Relaxed structures: Fm-3m RbCl(100) on Fm-3m KCl(100)

1 cell of RbCl(100) on 1 of KCl(100), with [01-1] along [011]; the film is strained by −4.8% and −4.8% in the plane and +0.6% along its normal. The learned potential PET-MAD placed the film on the substrate, for up to three pairs of terminations. DFT then relaxed up to 6 Å on each side of the interface, with the rest of the substrate held and the rest of the film rigid, and the same atoms of each slab alone.

The interface (12 Cl, 6 K and 6 Rb atoms), relaxed in r2SCAN+rVV10:
24
Lattice="4.4126 0 0 0 4.4126 0 0 0 50.4" pbc="T T F"
Cl 4.41 0.002 7.537
K 2.205 2.208 7.563
K 0.007 0.005 10.655
Cl 2.209 2.209 10.656
Cl 0 0 13.78
K 2.206 2.206 13.78
K 0 0 16.9
Cl 2.206 2.206 16.9
Cl 4.398 0.002 20.026
K 2.193 2.206 20.014
Cl 2.19 2.191 23.123
K 4.401 4.393 23.146
Cl 4.375 4.393 26.322
Rb 2.172 2.183 26.372
Cl 2.167 2.185 29.668
Rb 4.373 4.389 29.654
Rb 2.152 2.164 32.97
Cl 4.358 4.37 32.97
Cl 2.152 2.164 36.267
Rb 4.358 4.37 36.267
Rb 2.159 2.171 39.575
Cl 4.365 4.379 39.584
Cl 2.15 2.169 42.862
Rb 4.357 4.374 42.863

The strained slab of Fm-3m RbCl(100) alone (6 Cl and 6 Rb atoms), relaxed in r2SCAN+rVV10:
12
Lattice="4.4126 0 0 0 4.4126 0 0 0 30.24" pbc="T T F"
Rb 2.151 2.17 6.874
Cl 4.357 4.376 6.878
Cl 2.155 2.164 10.153
Rb 4.362 4.37 10.164
Rb 2.152 2.164 13.473
Cl 4.358 4.37 13.473
Cl 2.152 2.164 16.77
Rb 4.358 4.37 16.77
Rb 2.159 2.171 20.078
Cl 4.365 4.379 20.087
Cl 2.15 2.169 23.365
Rb 4.357 4.374 23.366
